Relaxed structures: Cmcm CrB(010) on P6422 TaSi2(0001)

12 cells of CrB(010) on 5 of TaSi2(0001), with [101] along [1-100]; the film is strained by +0.6% and −3.2% in the plane and +0.8% along its normal. The learned potential PET-MAD placed the film on the substrate, for up to three pairs of terminations. DFT then relaxed up to 6 Å on each side of the interface, with the rest of the substrate held and the rest of the film rigid, and the same atoms of each slab alone.

The interface (72 B, 72 Cr, 60 Si and 30 Ta atoms), relaxed in r2SCAN+rVV10:
234
Lattice="0 8.2571 0 -11.918 -4.1285 0 0 0 36" pbc="T T F"
Si -8.379 -0.725 6.528
Si -3.612 -0.725 6.528
Si -10.694 0.728 6.528
Si -5.927 0.728 6.528
Si -1.16 0.728 6.528
Si -10.762 3.403 6.528
Si -5.995 3.403 6.528
Si -1.228 3.403 6.528
Si -8.311 4.857 6.528
Si -3.544 4.857 6.528
Ta -10.725 -2.064 6.636
Ta -5.958 -2.064 6.636
Ta -8.341 2.064 6.636
Ta -3.574 2.064 6.636
Ta -1.191 6.193 6.636
Si -9.531 -1.311 8.732
Si -4.764 -1.311 8.732
Ta -7.152 0 8.729
Ta -2.385 0 8.729
Si -9.536 1.307 8.732
Si -4.768 1.307 8.732
Si -0.001 1.307 8.732
Si -11.915 2.818 8.732
Si -7.148 2.818 8.732
Si -2.38 2.818 8.732
Ta -9.536 4.128 8.729
Ta -4.768 4.128 8.729
Ta -0.001 4.128 8.729
Si -7.152 5.436 8.732
Si -2.385 5.436 8.732
Si -10.778 -3.463 10.899
Ta -8.343 -2.064 10.895
Si -10.675 -0.662 10.897
Si -5.908 -0.662 10.897
Si -8.395 0.665 10.899
Si -3.627 0.665 10.899
Ta -10.726 2.064 10.895
Ta -5.959 2.064 10.895
Ta -1.192 2.064 10.895
Si -8.292 3.466 10.897
Si -3.525 3.466 10.897
Si -6.011 4.794 10.899
Si -1.244 4.794 10.899
Ta -3.576 6.193 10.895
Si -1.141 7.595 10.897
Ta -10.739 -2.058 13.088
Ta -5.967 -2.065 13.089
Si -8.389 -0.65 13.097
Si -3.64 -0.649 13.071
Si -10.669 0.667 13.1
Si -5.931 0.662 13.113
Si -1.155 0.656 13.07
Ta -8.349 2.067 13.094
Ta -3.599 2.068 13.085
Si -10.792 3.473 13.086
Si -6.035 3.463 13.097
Si -1.258 3.474 13.077
Si -8.306 4.784 13.081
Si -3.533 4.789 13.076
Ta -1.193 6.197 13.08
Ta -2.408 0.017 15.241
Si -0.048 1.299 15.248
Si -2.37 5.432 15.237
Si -9.575 -1.254 15.26
Si -4.78 -1.264 15.256
Ta -7.201 0.003 15.336
Si -9.537 1.324 15.309
Si -4.816 1.33 15.305
Si -11.899 2.825 15.289
Si -7.174 2.793 15.336
Si -2.437 2.851 15.258
Ta -9.538 4.124 15.261
Ta -0.036 4.134 15.27
Ta -4.768 4.157 15.269
Si -7.152 5.405 15.254
Ta -8.473 -2.185 17.333
Ta -3.429 6.25 17.342
Si -10.896 -3.373 17.448
Ta -1.383 2.055 17.388
Si -5.889 4.998 17.441
Si -10.877 -0.841 17.478
Si -5.867 -0.747 17.523
Si -3.682 0.645 17.526
Ta -10.628 2.091 17.53
Si -3.667 3.467 17.518
Si -1.112 4.917 17.502
Si -1.122 7.621 17.49
Ta -6.045 2.033 17.56
Si -8.327 3.513 17.575
Si -8.206 0.38 17.895
Cr -2.328 4.212 19.431
Cr -10.197 0.106 19.516
Cr -2.304 0.072 19.503
Cr -4.237 2.137 19.497
Cr -8.266 2.155 19.516
Cr -0.377 6.281 19.502
Cr -0.202 2.168 19.565
Cr -10.201 4.247 19.569
Cr -6.343 4.21 19.562
Cr -4.413 6.281 19.595
Cr -8.207 -1.886 19.684
Cr -6.291 0.104 19.658
B -2.231 2.139 20.094
B -10.28 2.178 20.089
B -6.257 2.159 20.11
B -4.318 4.219 20.142
B -0.311 4.228 20.13
B -2.381 6.288 20.112
B -10.187 -1.962 20.226
B -4.292 0.088 20.193
B -0.301 0.095 20.162
B -8.268 4.248 20.223
B -6.299 -1.962 20.28
B -8.258 0.128 20.25
B -11.25 1.137 21.133
B -3.263 1.129 21.143
B -5.281 3.184 21.146
B -1.302 3.195 21.121
B -3.314 5.246 21.137
B -1.334 7.314 21.14
B -11.218 -3.012 21.186
B -9.258 -0.905 21.234
B -5.287 -0.922 21.239
B -7.264 1.164 21.204
B -9.27 3.187 21.161
B -7.275 5.252 21.24
Cr -11.242 -0.916 21.831
Cr -3.296 -0.94 21.83
Cr -1.298 1.13 21.818
Cr -9.272 1.161 21.834
Cr -5.262 1.159 21.831
Cr -11.258 3.175 21.815
Cr -7.275 3.186 21.838
Cr -3.287 3.187 21.795
Cr -5.285 5.232 21.85
Cr -1.324 5.254 21.796
Cr -9.254 -3.007 21.873
Cr -7.27 -0.905 21.899
Cr -11.247 1.134 23.441
Cr -3.296 1.134 23.441
Cr -9.256 3.2 23.448
Cr -5.284 3.197 23.446
Cr -1.312 3.192 23.439
Cr -3.298 5.262 23.444
Cr -1.312 7.324 23.438
Cr -11.245 -2.998 23.455
Cr -9.26 -0.93 23.465
Cr -5.284 -0.93 23.469
Cr -7.27 1.136 23.456
Cr -7.27 5.259 23.47
B -9.258 -2.996 24.092
B -11.244 -0.932 24.092
B -7.271 -0.932 24.092
B -3.298 -0.932 24.092
B -9.258 1.133 24.092
B -5.285 1.133 24.092
B -1.312 1.133 24.092
B -11.244 3.197 24.092
B -7.271 3.197 24.092
B -3.298 3.197 24.092
B -5.285 5.261 24.092
B -1.312 5.261 24.092
B -8.264 -1.963 25.109
B -10.25 0.101 25.109
B -6.278 0.101 25.109
B -2.305 0.101 25.109
B -8.264 2.165 25.109
B -4.291 2.165 25.109
B -0.319 2.165 25.109
B -10.25 4.229 25.109
B -6.278 4.229 25.109
B -2.305 4.229 25.109
B -4.291 6.294 25.109
B -0.319 6.294 25.109
Cr -10.251 -1.962 25.744
Cr -6.278 -1.962 25.744
Cr -8.264 0.102 25.744
Cr -4.292 0.102 25.744
Cr -0.319 0.102 25.744
Cr -10.251 2.166 25.744
Cr -6.278 2.166 25.744
Cr -2.305 2.166 25.744
Cr -8.264 4.23 25.744
Cr -4.292 4.23 25.744
Cr -0.319 4.23 25.744
Cr -2.305 6.295 25.744
Cr -8.265 -1.963 27.347
Cr -10.252 0.101 27.347
Cr -6.279 0.101 27.347
Cr -2.306 0.101 27.347
Cr -8.265 2.165 27.347
Cr -4.293 2.165 27.347
Cr -0.32 2.165 27.347
Cr -10.252 4.229 27.347
Cr -6.279 4.229 27.347
Cr -2.306 4.229 27.347
Cr -4.293 6.294 27.347
Cr -0.32 6.294 27.347
B -10.25 -1.965 28.01
B -6.278 -1.965 28.01
B -8.264 0.1 28.01
B -4.291 0.1 28.01
B -0.319 0.1 28.01
B -10.25 2.164 28.01
B -6.278 2.164 28.01
B -2.305 2.164 28.01
B -8.264 4.228 28.01
B -4.291 4.228 28.01
B -0.319 4.228 28.01
B -2.305 6.293 28.01
B -11.243 -2.997 29.091
B -9.257 -0.933 29.091
B -5.284 -0.933 29.091
B -11.243 1.132 29.091
B -7.27 1.132 29.091
B -3.298 1.132 29.091
B -9.257 3.196 29.091
B -5.284 3.196 29.091
B -1.311 3.196 29.091
B -7.27 5.26 29.091
B -3.298 5.26 29.091
B -1.311 7.324 29.091
Cr -9.256 -2.996 29.541
Cr -11.242 -0.932 29.541
Cr -7.27 -0.932 29.541
Cr -3.297 -0.932 29.541
Cr -9.256 1.133 29.541
Cr -5.283 1.133 29.541
Cr -1.311 1.133 29.541
Cr -11.242 3.197 29.541
Cr -7.27 3.197 29.541
Cr -3.297 3.197 29.541
Cr -5.283 5.261 29.541
Cr -1.311 5.261 29.541

The strained slab of Cmcm CrB(010) alone (72 B and 72 Cr atoms), relaxed in r2SCAN+rVV10:
144
Lattice="0 8.2571 0 -11.918 -4.1285 0 0 0 23.04" pbc="T T F"
Cr -8.306 -1.953 6.583
Cr -10.293 0.111 6.583
Cr -6.32 0.111 6.583
Cr -2.347 0.111 6.583
Cr -8.306 2.175 6.583
Cr -4.334 2.175 6.583
Cr -0.361 2.175 6.583
Cr -10.293 4.24 6.583
Cr -6.32 4.24 6.583
Cr -2.347 4.24 6.583
Cr -4.334 6.304 6.583
Cr -0.361 6.304 6.583
B -10.293 -1.953 7.02
B -6.32 -1.953 7.02
B -8.306 0.111 7.02
B -4.334 0.111 7.02
B -0.361 0.111 7.02
B -10.293 2.175 7.02
B -6.32 2.175 7.02
B -2.347 2.175 7.02
B -8.306 4.24 7.02
B -4.334 4.24 7.02
B -0.361 4.24 7.02
B -2.347 6.304 7.02
B -11.286 -2.985 8.086
B -9.3 -0.921 8.086
B -5.327 -0.921 8.086
B -11.286 1.143 8.086
B -7.313 1.143 8.086
B -3.34 1.143 8.086
B -9.3 3.208 8.086
B -5.327 3.208 8.086
B -1.354 3.208 8.086
B -7.313 5.272 8.086
B -3.34 5.272 8.086
B -1.354 7.336 8.086
Cr -9.3 -2.985 8.767
Cr -11.286 -0.921 8.767
Cr -7.313 -0.921 8.767
Cr -3.34 -0.921 8.767
Cr -9.3 1.143 8.767
Cr -5.327 1.143 8.767
Cr -1.354 1.143 8.767
Cr -11.286 3.208 8.767
Cr -7.313 3.208 8.767
Cr -3.341 3.208 8.767
Cr -5.327 5.272 8.767
Cr -1.354 5.272 8.767
Cr -11.286 -2.985 10.37
Cr -9.3 -0.921 10.37
Cr -5.327 -0.921 10.37
Cr -11.286 1.143 10.37
Cr -7.313 1.143 10.37
Cr -3.34 1.143 10.37
Cr -9.3 3.208 10.37
Cr -5.327 3.208 10.37
Cr -1.354 3.208 10.37
Cr -7.313 5.272 10.37
Cr -3.34 5.272 10.37
Cr -1.354 7.336 10.37
B -9.3 -2.985 11.013
B -11.286 -0.921 11.013
B -7.313 -0.921 11.013
B -3.341 -0.921 11.013
B -9.3 1.143 11.013
B -5.327 1.143 11.013
B -1.354 1.143 11.013
B -11.286 3.208 11.013
B -7.313 3.207 11.013
B -3.341 3.208 11.013
B -5.327 5.272 11.013
B -1.354 5.272 11.013
B -8.306 -1.953 12.031
B -10.293 0.111 12.031
B -6.32 0.111 12.031
B -2.347 0.112 12.031
B -8.306 2.176 12.031
B -4.333 2.176 12.031
B -0.361 2.176 12.031
B -10.293 4.24 12.031
B -6.32 4.24 12.031
B -2.347 4.24 12.031
B -4.333 6.304 12.031
B -0.361 6.304 12.031
Cr -10.293 -1.952 12.665
Cr -6.32 -1.952 12.665
Cr -8.306 0.112 12.665
Cr -4.334 0.113 12.665
Cr -0.361 0.113 12.665
Cr -10.293 2.177 12.665
Cr -6.32 2.177 12.665
Cr -2.348 2.177 12.665
Cr -8.306 4.241 12.665
Cr -4.334 4.241 12.665
Cr -0.361 4.241 12.665
Cr -2.348 6.305 12.665
Cr -8.307 -1.953 14.269
Cr -10.294 0.112 14.269
Cr -6.321 0.111 14.269
Cr -2.348 0.112 14.269
Cr -8.307 2.176 14.269
Cr -4.335 2.176 14.269
Cr -0.362 2.176 14.269
Cr -10.294 4.24 14.269
Cr -6.321 4.24 14.269
Cr -2.348 4.24 14.269
Cr -4.335 6.304 14.269
Cr -0.362 6.304 14.269
B -10.293 -1.954 14.931
B -6.32 -1.954 14.931
B -8.306 0.11 14.931
B -4.333 0.11 14.931
B -0.361 0.11 14.931
B -10.293 2.175 14.931
B -6.32 2.175 14.931
B -2.347 2.175 14.931
B -8.306 4.239 14.931
B -4.333 4.239 14.931
B -0.361 4.239 14.931
B -2.347 6.303 14.931
B -11.285 -2.986 16.013
B -9.299 -0.922 16.013
B -5.326 -0.922 16.013
B -11.285 1.142 16.013
B -7.312 1.142 16.013
B -3.34 1.142 16.013
B -9.299 3.207 16.013
B -5.326 3.207 16.013
B -1.353 3.207 16.013
B -7.312 5.271 16.013
B -3.34 5.271 16.013
B -1.353 7.335 16.013
Cr -9.298 -2.985 16.463
Cr -11.284 -0.921 16.463
Cr -7.312 -0.921 16.463
Cr -3.339 -0.921 16.463
Cr -9.298 1.143 16.463
Cr -5.325 1.143 16.463
Cr -1.353 1.143 16.463
Cr -11.284 3.207 16.463
Cr -7.312 3.207 16.463
Cr -3.339 3.208 16.463
Cr -5.325 5.272 16.463
Cr -1.353 5.272 16.463

The interface (72 B, 72 Cr, 60 Si and 30 Ta atoms), relaxed in r2SCAN+rVV10:
234
Lattice="0 8.2571 0 -11.918 -4.1285 0 0 0 38.4" pbc="T T F"
Si -8.379 -0.725 7.641
Si -3.612 -0.725 7.641
Si -10.694 0.728 7.641
Si -5.927 0.728 7.641
Si -1.16 0.728 7.641
Si -10.762 3.403 7.641
Si -5.995 3.403 7.641
Si -1.228 3.403 7.641
Si -8.311 4.857 7.641
Si -3.544 4.857 7.641
Ta -10.725 -2.064 7.749
Ta -5.958 -2.064 7.749
Ta -8.341 2.064 7.749
Ta -3.574 2.064 7.749
Ta -1.191 6.193 7.749
Si -9.531 -1.311 9.845
Si -4.764 -1.311 9.845
Ta -7.152 0 9.842
Ta -2.385 0 9.842
Si -9.536 1.307 9.845
Si -4.768 1.307 9.845
Si -0.001 1.307 9.845
Si -11.915 2.818 9.845
Si -7.148 2.818 9.845
Si -2.38 2.818 9.845
Ta -9.536 4.128 9.842
Ta -4.768 4.128 9.842
Ta -0.001 4.128 9.842
Si -7.152 5.436 9.845
Si -2.385 5.436 9.845
Si -10.778 -3.463 12.012
Ta -8.343 -2.064 12.008
Si -10.675 -0.662 12.01
Si -5.908 -0.662 12.01
Si -8.395 0.665 12.012
Si -3.627 0.665 12.012
Ta -10.726 2.064 12.008
Ta -5.959 2.064 12.008
Ta -1.192 2.064 12.008
Si -8.292 3.466 12.01
Si -3.525 3.466 12.01
Si -6.011 4.794 12.012
Si -1.244 4.794 12.012
Ta -3.576 6.193 12.008
Si -1.141 7.595 12.01
Ta -10.719 -2.063 14.194
Si -3.627 -0.654 14.207
Si -8.385 -0.648 14.203
Si -5.917 0.646 14.203
Si -10.685 0.651 14.204
Si -1.148 0.656 14.196
Ta -8.351 2.066 14.195
Ta -3.576 2.066 14.201
Si -10.794 3.47 14.185
Si -6.004 3.475 14.196
Si -1.235 3.485 14.203
Si -8.275 4.79 14.185
Si -3.525 4.785 14.207
Ta -5.95 6.194 14.192
Ta -1.201 6.195 14.192
Ta -9.535 4.132 16.333
Si -9.516 -1.282 16.369
Si -4.772 -1.306 16.414
Ta -11.914 -0.006 16.437
Ta -7.158 0.012 16.437
Ta -2.37 0.003 16.413
Si -9.556 1.288 16.369
Si -4.79 1.298 16.379
Si -0.014 1.29 16.367
Si -11.912 2.839 16.36
Si -7.14 2.846 16.369
Si -2.364 2.838 16.379
Ta -4.782 4.132 16.412
Si -7.159 5.426 16.36
Si -2.382 5.442 16.414
Ta -8.398 -2.152 18.518
Si -3.641 0.712 18.544
Ta -10.675 2.157 18.518
Si -3.513 3.427 18.545
Si -10.686 -3.356 18.561
Si -10.703 -0.852 18.63
Si -8.37 0.862 18.627
Ta -5.958 2.079 18.556
Ta -1.196 2.056 18.556
Si -8.386 3.364 18.566
Ta -3.578 6.197 18.619
Si -6.044 -0.744 18.694
Si -6.026 4.842 18.652
Si -1.112 4.886 18.691
Si -1.125 7.555 18.655
B -11.568 4.057 20.232
B -7.506 4.234 20.225
B -5.408 6.2 20.247
B -1.748 6.212 20.247
B -3.567 -0.113 20.391
B -11.566 0.023 20.414
B -7.507 0.012 20.42
B -3.591 4.264 20.389
B -9.506 -2.06 20.522
B -9.569 2.089 20.522
Cr -9.536 0.013 20.59
Cr -3.578 2.073 20.573
B -5.57 2.084 20.714
B -1.587 2.071 20.714
Cr -9.539 4.143 20.747
Cr -11.518 -2.058 20.935
Cr -5.577 0.025 20.949
Cr -1.576 0.01 20.942
Cr -7.557 2.092 20.935
Cr -5.58 4.145 20.941
Cr -1.579 4.131 20.945
Cr -7.476 -2.014 20.989
Cr -11.598 2.046 20.991
Cr -3.578 6.206 21.177
Cr -9.533 -2.037 22.596
Cr -11.514 0.005 22.602
Cr -7.561 0.028 22.604
Cr -3.589 0.028 22.607
Cr -9.541 2.07 22.597
Cr -11.533 4.141 22.558
Cr -7.542 4.149 22.556
Cr -3.568 4.132 22.607
Cr -5.565 6.215 22.587
Cr -1.591 6.202 22.587
Cr -5.548 2.083 22.682
Cr -1.608 2.078 22.682
B -11.527 -2.051 23.219
B -7.552 -2.04 23.228
B -9.538 0.016 23.218
B -5.578 0.023 23.233
B -1.592 0.019 23.229
B -11.523 2.073 23.229
B -7.548 2.083 23.219
B -9.537 4.145 23.172
B -5.564 4.141 23.229
B -1.579 4.138 23.233
B -3.579 2.08 23.254
B -3.578 6.209 23.293
B -10.526 -3.087 24.223
B -8.547 -1.01 24.245
B -10.528 1.042 24.244
B -8.549 3.12 24.223
B -6.563 5.174 24.239
B -0.594 7.245 24.239
B -4.579 -1.003 24.259
B -6.569 1.048 24.26
B -2.589 1.042 24.27
B -4.568 3.12 24.27
B -0.588 3.113 24.26
B -2.578 5.163 24.259
Cr -10.524 -1.025 24.888
Cr -6.558 -1.021 24.885
Cr -4.573 1.041 24.904
Cr -0.584 1.035 24.888
Cr -8.551 1.058 24.889
Cr -10.528 3.116 24.87
Cr -6.573 3.127 24.888
Cr -2.584 3.12 24.904
Cr -8.547 5.174 24.869
Cr -4.579 5.183 24.889
Cr -0.599 5.182 24.885
Cr -2.579 7.235 24.889
Cr -10.531 -3.08 26.52
Cr -8.544 -1.016 26.52
Cr -4.572 -1.016 26.52
Cr -10.531 1.049 26.52
Cr -6.558 1.049 26.52
Cr -2.585 1.049 26.52
Cr -8.544 3.113 26.52
Cr -4.572 3.113 26.52
Cr -0.599 3.113 26.52
Cr -6.558 5.177 26.52
Cr -2.585 5.177 26.52
Cr -0.599 7.241 26.52
B -10.531 -1.016 27.148
B -6.558 -1.016 27.148
B -8.545 1.048 27.148
B -4.572 1.048 27.148
B -0.599 1.048 27.148
B -10.531 3.112 27.148
B -6.558 3.112 27.148
B -2.586 3.112 27.148
B -8.545 5.177 27.148
B -4.572 5.177 27.148
B -0.599 5.177 27.148
B -2.586 7.241 27.148
B -9.538 -2.049 28.201
B -11.525 0.016 28.201
B -7.552 0.016 28.201
B -3.579 0.016 28.201
B -9.538 2.08 28.201
B -5.566 2.08 28.201
B -1.593 2.08 28.201
B -11.525 4.144 28.201
B -7.552 4.144 28.201
B -3.579 4.144 28.201
B -5.566 6.208 28.201
B -1.593 6.208 28.201
Cr -11.524 -2.049 28.773
Cr -7.552 -2.049 28.773
Cr -9.538 0.015 28.773
Cr -5.565 0.015 28.773
Cr -1.593 0.015 28.773
Cr -11.524 2.08 28.773
Cr -7.552 2.08 28.773
Cr -3.579 2.08 28.773
Cr -9.538 4.144 28.773
Cr -5.565 4.144 28.773
Cr -1.593 4.144 28.773
Cr -3.579 6.208 28.773
Cr -9.536 -2.046 30.483
Cr -11.522 0.018 30.483
Cr -7.55 0.018 30.483
Cr -3.577 0.018 30.483
Cr -9.536 2.082 30.483
Cr -5.563 2.082 30.483
Cr -1.59 2.082 30.483
Cr -11.522 4.146 30.483
Cr -7.55 4.146 30.483
Cr -3.577 4.146 30.483
Cr -5.563 6.211 30.483
Cr -1.59 6.211 30.483
B -11.523 -2.047 30.869
B -7.55 -2.047 30.869
B -9.536 0.017 30.869
B -5.564 0.017 30.869
B -1.591 0.017 30.869
B -11.523 2.081 30.869
B -7.55 2.081 30.869
B -3.577 2.081 30.869
B -9.536 4.145 30.869
B -5.564 4.145 30.869
B -1.591 4.145 30.869
B -3.577 6.21 30.869

The strained slab of Cmcm CrB(010) alone (72 B and 72 Cr atoms), relaxed in r2SCAN+rVV10:
144
Lattice="0 8.2571 0 -11.918 -4.1285 0 0 0 24" pbc="T T F"
B -9.542 -2.03 6.774
B -11.528 0.035 6.774
B -7.555 0.035 6.774
B -3.583 0.035 6.774
B -9.542 2.099 6.774
B -5.569 2.099 6.774
B -1.596 2.099 6.774
B -11.528 4.163 6.774
B -7.555 4.163 6.774
B -3.583 4.163 6.774
B -5.569 6.227 6.774
B -1.596 6.227 6.774
Cr -11.528 -2.03 7.23
Cr -7.555 -2.03 7.23
Cr -9.541 0.035 7.23
Cr -5.569 0.035 7.23
Cr -1.596 0.035 7.23
Cr -11.528 2.099 7.23
Cr -7.555 2.099 7.23
Cr -3.583 2.099 7.23
Cr -9.541 4.163 7.23
Cr -5.569 4.163 7.23
Cr -1.596 4.163 7.23
Cr -3.583 6.228 7.23
Cr -9.542 -2.03 8.903
Cr -11.528 0.034 8.903
Cr -7.555 0.035 8.903
Cr -3.583 0.035 8.903
Cr -9.542 2.099 8.903
Cr -5.569 2.099 8.903
Cr -1.596 2.099 8.903
Cr -11.528 4.163 8.903
Cr -7.555 4.163 8.903
Cr -3.583 4.163 8.903
Cr -5.569 6.227 8.903
Cr -1.596 6.227 8.903
B -11.528 -2.03 9.519
B -7.555 -2.03 9.519
B -9.542 0.035 9.519
B -5.569 0.035 9.519
B -1.596 0.035 9.519
B -11.528 2.099 9.519
B -7.555 2.099 9.519
B -3.583 2.099 9.519
B -9.542 4.163 9.519
B -5.569 4.163 9.519
B -1.596 4.163 9.519
B -3.583 6.227 9.519
B -10.535 -3.062 10.545
B -8.549 -0.998 10.545
B -4.576 -0.998 10.545
B -10.535 1.067 10.545
B -6.562 1.067 10.545
B -2.59 1.067 10.545
B -8.549 3.131 10.545
B -4.576 3.131 10.545
B -0.603 3.131 10.545
B -6.562 5.195 10.545
B -2.59 5.195 10.545
B -0.603 7.26 10.545
Cr -10.535 -0.998 11.176
Cr -6.562 -0.998 11.176
Cr -8.549 1.067 11.176
Cr -4.576 1.067 11.176
Cr -0.603 1.067 11.176
Cr -10.535 3.131 11.176
Cr -6.562 3.131 11.176
Cr -2.59 3.131 11.176
Cr -8.549 5.195 11.176
Cr -4.576 5.195 11.176
Cr -0.603 5.195 11.176
Cr -2.59 7.259 11.176
Cr -10.535 -3.062 12.81
Cr -8.549 -0.997 12.81
Cr -4.576 -0.997 12.81
Cr -10.535 1.067 12.81
Cr -6.562 1.067 12.81
Cr -2.59 1.067 12.81
Cr -8.549 3.131 12.81
Cr -4.576 3.131 12.81
Cr -0.603 3.131 12.81
Cr -6.562 5.195 12.81
Cr -2.59 5.195 12.81
Cr -0.603 7.26 12.81
B -10.535 -0.998 13.439
B -6.562 -0.998 13.439
B -8.549 1.066 13.439
B -4.576 1.067 13.439
B -0.603 1.067 13.439
B -10.535 3.131 13.439
B -6.562 3.131 13.439
B -2.59 3.131 13.439
B -8.549 5.195 13.439
B -4.576 5.195 13.439
B -0.603 5.195 13.439
B -2.59 7.259 13.439
B -9.542 -2.03 14.491
B -11.529 0.034 14.491
B -7.556 0.034 14.491
B -3.583 0.034 14.491
B -9.542 2.098 14.491
B -5.57 2.098 14.491
B -1.597 2.098 14.491
B -11.529 4.162 14.491
B -7.556 4.162 14.491
B -3.583 4.162 14.491
B -5.57 6.227 14.491
B -1.597 6.227 14.491
Cr -11.529 -2.031 15.064
Cr -7.556 -2.031 15.064
Cr -9.542 0.034 15.064
Cr -5.57 0.034 15.064
Cr -1.597 0.034 15.064
Cr -11.529 2.098 15.064
Cr -7.556 2.098 15.064
Cr -3.583 2.098 15.064
Cr -9.542 4.162 15.064
Cr -5.57 4.162 15.064
Cr -1.597 4.162 15.064
Cr -3.583 6.226 15.064
Cr -9.54 -2.028 16.773
Cr -11.526 0.036 16.773
Cr -7.554 0.036 16.773
Cr -3.581 0.036 16.773
Cr -9.54 2.1 16.773
Cr -5.567 2.1 16.773
Cr -1.595 2.1 16.773
Cr -11.526 4.165 16.773
Cr -7.554 4.165 16.773
Cr -3.581 4.165 16.773
Cr -5.567 6.229 16.773
Cr -1.595 6.229 16.773
B -11.527 -2.029 17.159
B -7.554 -2.029 17.159
B -9.54 0.035 17.159
B -5.568 0.035 17.159
B -1.595 0.035 17.159
B -11.527 2.099 17.159
B -7.554 2.099 17.159
B -3.581 2.099 17.159
B -9.54 4.164 17.159
B -5.568 4.164 17.159
B -1.595 4.164 17.159
B -3.581 6.228 17.159
